Relaxed structures from a DFT study of an O vacancy near the interface of amorphous Al2O3 on amorphous InGa3Zn2O8

They can include metastable forms and reference structures, such as a clean host or a free molecule. Learned potentials proposed many of the starting structures, and made any amorphous part.

A reaction's end (Al52Ga30H2In10O157Zn20, charge +2), relaxed in r2SCAN:
271
Lattice="11 0 0 0 11 0 0 0 25.3497" pbc="T T T"
Ga 8.345 3.876 0.223
O 7.836 9.37 0.253
O 0.264 9.898 0.302
In 2.509 3.904 0.427
Zn 7.48 0.309 0.712
Zn 3.589 0.674 0.684
O 5.605 7.192 0.792
Ga 9.561 9.09 0.936
Ga 5.53 5.232 0.99
Ga 3.413 7.331 1.038
O 5.771 3.184 1.238
O 8.898 5.435 1.203
O 3.669 5.463 1.196
In 10.934 6.177 1.223
O 1.488 7.707 1.21
O 8.991 2.804 1.607
O 2.978 2.301 1.699
Zn 10.928 2.882 1.682
O 0.368 0.998 1.754
O 3.261 10.16 1.816
Zn 1.436 9.651 1.91
O 6.217 0.326 2.212
O 8.95 10.53 2.187
O 9.837 7.777 2.33
O 0.75 4.484 2.36
Ga 5.995 2.075 2.65
Zn 8.273 6.442 2.781
O 3.894 7.85 2.832
O 5.965 5.502 2.855
Ga 10.305 0.361 3.113
Zn 8.6 3.732 3.195
O 7.208 7.993 3.214
Ga 5.57 7.274 3.376
Ga 2.781 2.008 3.467
Ga 3.829 9.901 3.529
In 7.237 10.011 3.509
O 0.36 9.807 3.608
O 7.286 2.438 3.913
O 4.618 2.518 3.923
Zn 4.747 4.536 3.928
O 0.984 6.756 3.926
Ga 10.687 8.052 3.961
Ga 1.273 4.873 4.084
O 2.845 0.384 4.238
O 10.024 1.725 4.343
O 8.678 5.232 4.305
Zn 2.811 7.172 4.419
O 5.373 9.846 4.529
O 1.728 2.96 4.618
O 3.107 5.206 4.747
O 8.486 10.653 5.073
Ga 8.269 1.516 5.179
O 5.073 7.27 5.233
O 2.907 8.957 5.153
Zn 1.545 10.383 5.156
O 9.907 7.861 5.587
Ga 5.325 2.443 5.691
Zn 10.69 2.984 5.72
O 5.854 4.218 5.7
O 0.53 4.736 5.849
Ga 4.555 8.914 6.079
O 6.618 1.271 6.245
In 7.803 5.001 6.197
O 8.787 2.88 6.431
Zn 4.795 5.842 6.422
In 2.388 3.847 6.543
H 3.944 2.392 6.58
O 0.342 10.143 6.584
Zn 10.752 6.354 6.656
In 9.118 9.443 6.691
O 4.549 10.45 7.22
O 7.151 9.26 7.42
O 0.85 2.474 7.509
O 9.209 5.648 7.522
O 1.416 7.063 7.485
Ga 6.303 10.884 7.453
Zn 0.164 0.675 7.656
O 6.32 6.005 7.662
O 3.69 4.945 7.777
Ga 0.959 8.769 7.787
O 4.245 8.046 7.926
O 9.219 0.37 8.168
H 3.681 0.953 8.332
In 8.118 2.28 8.347
O 10.188 8.738 8.442
Zn 2.93 6.64 8.742
O 2.107 9.822 8.7
In 6.238 7.792 8.83
O 6.473 1.089 8.865
Ga 5.45 4.79 8.933
Ga 3.966 9.686 8.949
O 7.11 3.953 9.107
O 3.709 0.778 9.288
Ga 0.362 2.841 9.302
Zn 8.736 5.135 9.301
O 9.6 3.174 9.614
O 0.236 0.967 9.833
O 1.628 4.063 9.798
O 4.61 3.343 9.941
Ga 9.604 7.863 9.916
Ga 5.223 1.647 10.016
O 4.813 6.254 9.953
O 7.866 7.282 9.976
O 5.596 9.555 9.961
Ga 9.582 10.964 10.001
Zn 1.912 0.115 10.193
O 10.094 6.178 10.4
O 2.068 7.017 10.599
O 8.203 0.74 10.929
Ga 3.025 3.451 10.855
O 9.932 9.416 11.004
O 3.001 9.83 11.174
In 0.786 5.451 11.26
Zn 6.651 10.498 11.37
O 2.476 1.792 11.479
In 9.163 2.577 11.723
Zn 7.924 6.302 11.726
O 5.327 1.094 11.847
Ga 4.451 6.385 11.761
Ga 2.216 8.343 11.897
O 0.064 3.498 12.056
O 8.244 4.462 12.111
O 3.381 4.787 12.086
O 6.124 6.881 12.345
Zn 3.586 0.207 12.428
Ga 1.052 1.603 12.737
O 10.289 1.062 12.855
O 3.549 7.547 12.944
O 8.537 7.866 12.933
Ga 9.919 9.112 12.878
O 0.684 8.356 13.029
Ga 6.141 2.02 13.292
O 0.597 5.676 13.323
O 1.945 0.061 13.426
O 5.935 3.802 13.531
Ga 6.781 8.164 13.51
O 6.566 10.055 13.467
O 7.963 2.167 13.569
Al 7.853 4.13 13.799
Zn 4.039 4.187 13.768
Al 0.182 4.069 13.883
O 1.417 2.792 14.029
Al 0.716 7.089 14.313
O 9.729 10.017 14.464
Ga 9.503 0.933 14.605
O 9.539 3.975 14.572
O 7.533 5.654 14.732
Al 3.77 7.543 14.8
O 5.465 1.373 14.926
O 4.228 5.747 15.002
O 5.798 7.646 15.027
O 3.412 9.351 15.033
Al 2.034 10.504 15.086
Al 6.487 10.876 15.105
O 2.132 6.849 15.257
O 10.357 7.296 15.374
O 3.328 3.47 15.506
Al 5.912 5.8 15.579
Al 8.78 6.521 15.75
O 8.033 0.422 15.797
Al 1.539 2.533 15.809
O 0.86 4.324 15.812
O 10.592 1.906 15.882
Al 2.557 5.173 15.858
O 2.363 0.971 16.001
O 8.283 8.254 16.046
Al 10.001 9.007 16.001
O 0.743 9.676 16.01
Al 4.826 2.701 16.112
O 5.802 9.849 16.337
Al 9.842 3.557 16.375
O 5.898 4.114 16.382
Al 6.619 8.254 16.695
Al 4.136 9.426 16.671
O 8.156 2.854 16.948
O 9.03 5.172 16.898
O 4.137 7.708 16.971
O 6.742 6.396 17.12
Al 7.375 4.404 17.35
Al 8.027 1.182 17.429
O 4.434 1.948 17.611
O 2.663 5.341 17.596
O 3 10.23 17.629
O 1.655 2.601 17.736
Al 1.251 9.653 17.741
Al 2.79 1.053 17.896
O 10.269 9.137 18.041
Al 2.976 7.021 18.132
O 10.415 3.483 18.17
O 1.499 7.986 18.206
O 6.615 0.598 18.299
O 9.449 0.8 18.42
Al 1.297 4.361 18.353
O 6.902 8.574 18.414
O 1.007 0.238 18.549
Al 0.013 1.813 18.502
O 0.209 5.748 18.558
Al 9.549 5.083 18.934
Al 7.325 6.864 18.897
Al 10.852 7.454 18.923
O 9.079 6.899 19.018
O 7.589 4.809 19.056
Al 5.244 1.58 19.193
Al 9.54 10.248 19.32
Al 6.464 10.08 19.387
O 3.51 0.976 19.64
O 4.816 9.373 19.664
O 3.55 6.821 19.767
O 6.054 2.941 20.116
O 1.974 4.261 20.065
O 6.051 6.472 20.072
O 0.565 1.917 20.216
O 8.052 10.064 20.214
Al 1.074 0.17 20.462
Al 6.228 4.731 20.526
O 5.821 0.492 20.611
O 0.272 7.526 20.647
O 2.205 9.772 20.582
O 9.859 4.736 20.657
Al 4.991 7.852 20.651
O 10.532 10.333 20.744
Al 3.879 10.515 20.667
Al 3.024 5.519 20.819
Al 1.38 3.045 21.242
O 4.454 4.631 21.397
Al 6.653 1.853 21.483
Al 0.112 5.861 21.521
Al 1.814 8.172 21.528
O 6.331 8.593 21.632
O 1.867 6.264 21.918
O 3.668 8.19 21.899
Al 7.693 9.579 21.893
O 8.334 2.36 21.984
O 7.264 4.898 22.035
Al 8.961 4.237 22.146
O 1.087 0.425 22.261
O 2.76 2.466 22.254
O 0.462 3.981 22.386
O 4.006 10.951 22.479
Al 10.709 10.19 22.58
Al 4.204 3.412 22.669
O 9.184 9.067 22.718
O 5.697 2.476 22.85
O 9.849 6.055 22.756
O 7.187 0.102 22.863
Al 2.562 0.834 23.042
O 0.901 8.844 23.038
Al 8.517 1.358 23.469
Al 6.641 5.766 23.463
O 5.068 6.395 23.491
Al 4.268 7.913 23.507
Al 5.457 10.804 23.535
Al 9.304 7.484 23.552
O 10.028 0.482 23.879
O 9.314 3.793 23.953
Al 0.082 3.967 24.07
O 7.643 7.111 24.07
O 5.437 9.147 24.172
O 4.09 3.49 24.436
O 2.154 0.546 24.7
O 2.947 8.028 24.674
Al 5.749 2.612 24.78
O 6.67 4.57 24.847
Al 1.116 8.394 24.786
O 5.178 0.868 24.921
O 7.576 1.924 24.881
O 0.956 5.168 25.007
O 10.323 7.706 24.996
O 0.567 2.601 25.086
Al 6.625 8.189 25.089
Al 0.443 0.752 25.229

A reaction's end (Al52Ga30H2In10O157Zn20, charge +2), relaxed in r2SCAN:
271
Lattice="11 0 0 0 11 0 0 0 25.3497" pbc="T T T"
Ga 8.329 3.858 0.229
O 7.841 9.353 0.239
O 0.274 9.887 0.284
In 2.495 3.878 0.427
Zn 7.524 0.294 0.679
Zn 3.582 0.676 0.675
O 5.61 7.179 0.802
Ga 9.57 9.069 0.913
Ga 5.516 5.228 0.977
Ga 3.402 7.314 1.023
O 5.768 3.181 1.206
O 3.655 5.447 1.185
O 8.912 5.397 1.23
In 10.941 6.163 1.232
O 1.484 7.694 1.197
O 0.366 0.987 1.739
O 2.999 2.303 1.73
O 8.919 2.777 1.654
Zn 10.873 2.857 1.691
O 3.27 10.157 1.8
Zn 1.45 9.632 1.887
O 6.253 0.306 2.173
O 8.968 10.518 2.154
O 9.834 7.768 2.32
O 0.734 4.442 2.369
Ga 5.97 2.038 2.559
Zn 8.283 6.428 2.789
O 3.885 7.832 2.81
O 5.925 5.464 2.856
Ga 10.33 0.316 3.1
Zn 8.586 3.738 3.223
O 7.209 7.966 3.175
Ga 5.566 7.258 3.343
Ga 2.783 2.015 3.499
Ga 3.836 9.896 3.51
In 7.268 9.98 3.477
O 0.39 9.784 3.591
O 4.652 2.515 3.916
Zn 4.666 4.561 3.938
O 0.97 6.744 3.877
O 7.253 2.342 3.965
Ga 10.681 8.049 3.952
Ga 1.257 4.866 4.081
O 2.848 0.379 4.23
O 10.08 1.734 4.293
O 8.599 5.216 4.337
Zn 2.783 7.19 4.389
O 5.404 9.827 4.458
O 1.783 2.98 4.69
O 3.072 5.246 4.77
O 8.611 10.585 4.991
O 2.942 8.957 5.12
Ga 8.432 1.419 5.204
O 5.105 7.259 5.209
Zn 1.565 10.366 5.16
Ga 5.89 2.467 5.332
O 9.896 7.843 5.569
O 5.849 4.221 5.735
Zn 10.711 2.954 5.765
O 0.463 4.756 5.816
Ga 4.603 8.903 6.046
O 6.76 1.188 6.255
In 7.793 5.068 6.278
O 8.816 2.853 6.411
Zn 4.765 5.879 6.432
H 3.576 1.876 6.45
In 2.273 3.98 6.629
O 0.351 10.113 6.565
Zn 10.745 6.386 6.667
In 9.16 9.441 6.712
O 4.619 10.453 7.099
H 3.705 1.833 7.196
O 7.198 9.253 7.417
O 0.835 2.486 7.513
O 1.465 7.023 7.455
Ga 6.334 10.867 7.516
O 9.246 5.646 7.558
O 6.297 6.054 7.648
Zn 0.358 0.588 7.753
O 3.705 4.925 7.762
Ga 0.989 8.726 7.783
O 4.232 8.105 7.921
O 9.306 0.349 8.174
In 8.165 2.254 8.352
O 10.219 8.647 8.414
O 2.056 9.873 8.654
Zn 2.982 6.706 8.774
Ga 3.959 9.878 8.836
O 6.504 1.115 8.869
Ga 5.481 4.785 8.931
In 6.214 7.83 8.854
O 7.158 3.986 8.977
O 3.713 0.725 9.302
Ga 0.372 2.839 9.326
Zn 8.768 5.134 9.342
O 9.61 3.179 9.624
O 1.649 4.069 9.779
O 0.286 0.983 9.865
O 4.665 3.352 9.945
O 4.809 6.255 9.935
Ga 9.598 7.855 9.918
O 5.629 9.613 9.897
Ga 5.136 1.588 9.954
O 7.864 7.255 9.959
Ga 9.629 10.982 10.02
Zn 2.032 0.206 10.189
O 10.107 6.185 10.436
O 2.087 7.023 10.604
Ga 3.065 3.466 10.831
O 8.24 0.762 10.92
O 9.928 9.41 10.993
O 2.98 9.829 11.203
In 0.816 5.454 11.265
Zn 6.654 10.55 11.321
O 2.502 1.85 11.527
In 9.164 2.586 11.733
Zn 7.909 6.313 11.732
O 5.345 1.102 11.849
Ga 4.43 6.407 11.75
Ga 2.202 8.361 11.905
O 0.06 3.521 12.048
O 8.223 4.466 12.103
O 3.381 4.806 12.072
O 6.105 6.913 12.321
Zn 3.608 0.21 12.41
Ga 1.068 1.611 12.746
O 10.299 1.083 12.863
O 8.523 7.872 12.931
Ga 9.91 9.109 12.872
O 3.529 7.545 12.953
O 0.669 8.357 13.034
Ga 6.134 2.028 13.279
O 0.619 5.681 13.333
O 1.958 0.082 13.43
O 5.928 3.809 13.544
Ga 6.763 8.191 13.495
O 6.567 10.073 13.467
O 7.959 2.178 13.572
Al 7.841 4.133 13.798
Zn 4.03 4.199 13.758
Al 0.17 4.078 13.868
O 1.394 2.808 14.043
Al 0.716 7.096 14.32
O 9.724 10.025 14.454
Ga 9.502 0.942 14.603
O 9.535 3.989 14.569
O 7.527 5.66 14.729
Al 3.762 7.549 14.798
O 5.468 1.387 14.929
O 4.22 5.754 15.003
O 5.792 7.654 15.018
O 3.403 9.355 15.036
Al 2.031 10.515 15.081
Al 6.486 10.89 15.099
O 2.127 6.858 15.276
O 10.352 7.303 15.373
O 3.321 3.477 15.502
Al 5.906 5.808 15.573
Al 8.772 6.531 15.743
O 8.035 0.428 15.797
Al 1.529 2.54 15.815
O 0.85 4.33 15.845
O 10.585 1.912 15.893
Al 2.553 5.178 15.861
O 2.356 0.978 16.006
O 8.278 8.264 16.041
Al 9.995 9.016 15.99
O 0.737 9.688 16.006
Al 4.823 2.71 16.104
O 5.797 9.862 16.331
Al 9.848 3.572 16.372
O 5.891 4.125 16.385
Al 6.611 8.265 16.683
Al 4.132 9.436 16.665
O 8.156 2.866 16.945
O 9.027 5.185 16.897
O 4.144 7.72 16.977
O 6.739 6.408 17.114
Al 7.372 4.414 17.343
Al 8.029 1.194 17.422
O 4.429 1.959 17.606
O 2.666 5.348 17.601
O 3.002 10.237 17.633
O 1.65 2.603 17.743
Al 1.249 9.662 17.734
Al 2.788 1.062 17.892
O 10.264 9.143 18.039
Al 2.974 7.03 18.126
O 10.411 3.492 18.173
O 1.498 7.996 18.202
O 6.613 0.612 18.294
Al 1.286 4.369 18.337
O 9.441 0.806 18.425
O 6.897 8.588 18.403
Al 0.007 1.818 18.499
O 1.002 0.24 18.55
O 0.204 5.76 18.553
Al 9.544 5.094 18.924
Al 7.321 6.878 18.884
Al 10.848 7.466 18.912
O 9.074 6.91 19.018
O 7.584 4.82 19.05
Al 5.242 1.592 19.183
Al 9.532 10.25 19.317
Al 6.464 10.096 19.371
O 3.512 0.985 19.638
O 4.825 9.384 19.676
O 3.543 6.833 19.766
O 6.049 2.958 20.106
O 1.959 4.267 20.06
O 6.051 6.486 20.066
O 0.553 1.915 20.218
O 8.043 10.056 20.215
Al 1.066 0.171 20.457
Al 6.233 4.746 20.512
O 5.827 0.509 20.608
O 9.856 4.744 20.647
O 0.269 7.536 20.638
O 2.205 9.777 20.581
Al 4.989 7.859 20.652
O 10.525 10.333 20.743
Al 3.876 10.526 20.661
Al 3.015 5.523 20.806
Al 1.365 3.051 21.234
O 4.449 4.644 21.392
Al 6.65 1.877 21.467
Al 0.104 5.874 21.5
Al 1.814 8.172 21.517
O 6.319 8.582 21.665
O 1.856 6.26 21.91
O 3.663 8.184 21.9
Al 7.685 9.572 21.892
O 8.332 2.362 21.982
O 7.266 4.901 22.028
Al 8.971 4.246 22.145
O 2.751 2.473 22.243
O 1.083 0.419 22.261
O 0.436 3.965 22.388
O 4.005 10.954 22.475
Al 10.707 10.182 22.572
Al 4.192 3.423 22.656
O 9.848 6.053 22.746
O 9.18 9.062 22.715
O 5.693 2.493 22.838
O 7.186 0.09 22.872
Al 2.56 0.84 23.031
O 0.898 8.836 23.029
Al 8.511 1.346 23.453
Al 6.641 5.762 23.457
O 5.069 6.391 23.511
Al 9.3 7.479 23.544
Al 4.27 7.91 23.502
Al 5.454 10.794 23.532
O 10.022 0.477 23.878
O 9.303 3.81 23.966
Al 0.07 3.97 24.073
O 7.645 7.099 24.073
O 5.426 9.143 24.188
O 4.077 3.485 24.427
O 2.153 0.573 24.695
Al 5.743 2.61 24.747
O 2.944 8.018 24.666
O 6.667 4.567 24.843
Al 1.113 8.377 24.77
O 5.169 0.873 24.907
O 7.58 1.923 24.87
O 0.956 5.163 25.011
O 10.322 7.69 24.989
O 0.54 2.604 25.102
Al 6.621 8.176 25.087
Al 0.438 0.747 25.218

A reaction's end (Al52Ga30H2In10O157Zn20, charge +2), relaxed in r2SCAN:
271
Lattice="11 0 0 0 11 0 0 0 25.3497" pbc="T T T"
Ga 8.325 3.846 0.226
O 7.818 9.343 0.262
O 0.272 9.898 0.298
In 2.502 3.878 0.395
Zn 7.439 0.283 0.631
Zn 3.609 0.624 0.65
O 5.628 7.17 0.827
Ga 9.563 9.085 0.911
Ga 5.519 5.22 0.976
Ga 3.39 7.306 1.04
O 5.776 3.172 1.207
O 3.655 5.438 1.179
O 8.904 5.409 1.169
In 10.914 6.179 1.163
O 1.473 7.698 1.206
O 3.012 2.268 1.649
O 8.918 2.769 1.648
Zn 10.864 2.868 1.652
O 0.367 1.003 1.781
O 3.272 10.101 1.773
Zn 1.431 9.653 1.901
O 8.969 10.528 2.138
O 6.238 0.311 2.175
O 0.705 4.478 2.284
O 9.82 7.767 2.313
Ga 5.956 2.044 2.578
Zn 8.269 6.349 2.757
O 3.881 7.783 2.835
O 5.922 5.437 2.861
Ga 10.277 0.36 3.13
O 7.241 7.896 3.248
Zn 8.626 3.594 3.298
Ga 2.752 1.947 3.398
Ga 5.574 7.225 3.372
In 7.28 9.937 3.4
Ga 3.831 9.831 3.488
O 0.362 9.815 3.599
O 4.584 2.508 3.886
Zn 4.641 4.544 3.919
O 0.946 6.759 3.93
Ga 10.664 8.072 3.933
O 7.167 2.351 4.023
Ga 1.159 4.868 3.999
O 2.866 0.338 4.186
O 9.913 1.793 4.306
O 8.616 5.151 4.32
Zn 2.78 7.156 4.444
O 5.429 9.725 4.382
O 1.678 2.923 4.498
O 3.004 5.181 4.727
O 8.594 10.57 4.936
O 2.99 8.931 5.133
Zn 1.583 10.308 5.128
O 5.083 7.155 5.243
Ga 8.287 1.375 5.279
Ga 5.722 2.387 5.376
O 9.966 7.948 5.609
O 5.776 4.183 5.738
O 0.353 4.679 5.717
Zn 10.576 2.888 5.834
Ga 4.745 8.886 6
O 6.618 1.051 6.202
In 7.747 4.945 6.214
In 2.23 3.842 6.349
O 8.676 2.8 6.538
Zn 4.762 5.818 6.544
Zn 10.666 6.314 6.56
O 0.447 10.33 6.633
In 8.938 9.412 6.66
H 4.074 2.479 6.804
O 4.568 10.465 7.041
O 6.902 9.011 7.121
O 0.94 2.457 7.379
O 1.228 7.108 7.432
O 9.12 5.707 7.486
Ga 6.364 10.757 7.638
Zn 1.443 0.551 7.732
O 3.245 5.125 7.659
Ga 0.748 8.806 7.698
O 6.254 5.843 7.771
O 4.195 8.016 7.907
O 8.529 0.105 8.084
Ga 4.416 1.956 8.323
H 3.528 4.538 8.402
In 8.06 2.212 8.545
O 10.03 8.922 8.48
Zn 2.701 6.922 8.739
Ga 3.845 9.809 8.67
O 3.108 0.817 8.82
O 6.078 1.329 8.751
In 6.156 7.78 8.83
O 1.992 9.568 8.805
Ga 0.435 2.713 9.195
Ga 5.776 4.823 9.293
Zn 8.943 5.11 9.299
O 4.374 3.487 9.412
O 9.735 3.201 9.507
O 7.319 3.954 9.452
O 5.616 9.842 9.489
O 0.22 0.816 9.569
Ga 9.55 10.866 9.722
O 1.646 3.956 9.806
O 4.918 6.264 10.043
O 7.798 7.294 9.98
Ga 9.512 7.92 9.957
Zn 1.895 0.05 10.327
O 10.179 6.27 10.308
O 8.253 1.031 10.529
Zn 6.328 0.342 10.603
O 2.141 6.945 10.635
Ga 3.1 3.341 10.819
O 9.817 9.485 10.991
In 0.785 5.394 11.225
O 3.065 9.802 11.199
O 2.444 1.729 11.435
In 9.202 2.618 11.685
Zn 7.867 6.338 11.793
Ga 4.459 6.378 11.838
Ga 2.228 8.335 11.901
O 5.304 1.109 12.037
O 3.592 4.642 12.03
O 0.05 3.543 12.067
O 8.288 4.508 12.146
O 6.106 6.953 12.421
Zn 3.706 0.157 12.485
O 10.317 1.043 12.783
Ga 1.089 1.539 12.77
O 8.53 7.887 12.949
Ga 9.889 9.152 12.861
O 3.51 7.51 12.984
O 0.665 8.361 12.98
O 0.698 5.672 13.3
O 2.007 0.026 13.435
Ga 6.213 1.898 13.407
O 8.063 2.122 13.584
O 6.035 3.716 13.619
Ga 6.777 8.288 13.558
O 6.578 10.089 13.747
Zn 4.143 4.119 13.786
Al 7.875 4.123 13.823
Al 0.211 4.08 13.879
O 1.433 2.779 14.013
Al 0.746 7.099 14.282
O 9.745 10.049 14.452
Ga 9.473 0.958 14.578
O 9.568 4.024 14.583
O 7.539 5.643 14.771
Al 3.786 7.536 14.845
O 4.243 5.73 14.983
O 5.545 1.397 15.103
O 5.806 7.647 15.087
O 3.439 9.341 15.075
Al 2.064 10.491 15.106
O 2.136 6.849 15.275
O 10.373 7.311 15.328
Al 6.505 10.875 15.303
O 3.348 3.455 15.51
Al 5.918 5.818 15.606
Al 8.813 6.523 15.729
Al 1.546 2.525 15.801
O 0.88 4.318 15.797
Al 2.575 5.163 15.843
O 8.095 0.406 15.896
O 10.595 1.924 15.857
O 2.365 0.965 16.013
Al 10.005 9.023 15.973
O 0.751 9.671 16.012
O 8.311 8.248 16.071
Al 4.846 2.723 16.173
Al 9.862 3.576 16.372
O 5.883 4.151 16.452
O 5.799 9.833 16.508
Al 6.651 8.243 16.734
Al 4.133 9.393 16.729
O 8.172 2.893 16.949
O 9.063 5.203 16.92
O 4.112 7.671 16.987
O 6.758 6.399 17.163
Al 7.391 4.447 17.358
Al 8.057 1.232 17.471
O 2.665 5.32 17.59
O 4.409 1.972 17.661
O 1.653 2.595 17.739
Al 1.238 9.65 17.747
O 2.989 10.224 17.652
Al 2.786 1.05 17.905
Al 2.954 6.995 18.138
O 10.279 9.148 18.06
O 10.435 3.494 18.172
O 1.497 7.986 18.223
O 6.631 0.644 18.329
Al 1.305 4.354 18.354
O 9.463 0.835 18.47
Al 0.027 1.822 18.514
O 6.945 8.567 18.459
O 1.007 0.237 18.559
O 0.234 5.752 18.589
Al 9.569 5.087 18.936
Al 7.35 6.862 18.927
Al 10.857 7.462 18.939
O 7.608 4.812 19.077
O 9.101 6.897 19.058
Al 5.234 1.589 19.213
Al 9.547 10.262 19.328
Al 6.477 10.094 19.374
O 3.497 0.969 19.666
O 4.832 9.374 19.666
O 3.555 6.815 19.769
O 6.054 2.946 20.129
O 1.993 4.25 20.068
O 6.066 6.474 20.096
O 0.573 1.913 20.227
O 8.056 10.088 20.226
Al 1.086 0.166 20.46
Al 6.246 4.732 20.523
O 5.815 0.493 20.628
Al 5.001 7.853 20.649
O 2.212 9.762 20.594
O 9.872 4.728 20.661
O 0.276 7.528 20.667
Al 3.884 10.507 20.668
Al 3.034 5.515 20.82
O 10.542 10.328 20.751
Al 1.394 3.039 21.239
O 4.466 4.639 21.41
Al 6.662 1.854 21.475
Al 0.121 5.856 21.515
Al 1.822 8.163 21.526
O 6.327 8.599 21.663
O 1.873 6.251 21.921
O 3.676 8.173 21.902
Al 7.7 9.578 21.891
O 8.343 2.352 21.974
O 7.276 4.888 22.038
Al 8.972 4.225 22.141
O 1.091 0.419 22.264
O 2.77 2.457 22.253
O 0.465 3.959 22.385
O 4.008 10.934 22.487
Al 10.719 10.182 22.573
Al 4.211 3.405 22.655
O 9.19 9.06 22.715
O 5.706 2.472 22.845
O 9.865 6.035 22.766
O 7.203 0.09 22.877
Al 2.567 0.826 23.035
O 0.913 8.841 23.04
Al 8.532 1.358 23.457
Al 6.648 5.753 23.46
O 5.081 6.394 23.537
Al 9.307 7.474 23.533
Al 4.269 7.904 23.509
Al 5.47 10.777 23.516
O 10.033 0.475 23.885
O 9.31 3.773 23.958
Al 0.075 3.961 24.059
O 7.653 7.095 24.066
O 5.429 9.134 24.191
O 4.094 3.475 24.423
O 2.155 0.55 24.697
Al 5.752 2.604 24.748
O 2.947 8.011 24.679
O 6.667 4.557 24.84
Al 1.125 8.395 24.778
O 5.209 0.847 24.91
O 7.585 1.928 24.866
O 0.966 5.163 24.974
O 10.322 7.713 24.981
O 0.549 2.597 25.094
Al 6.618 8.154 25.082
Al 0.444 0.746 25.228
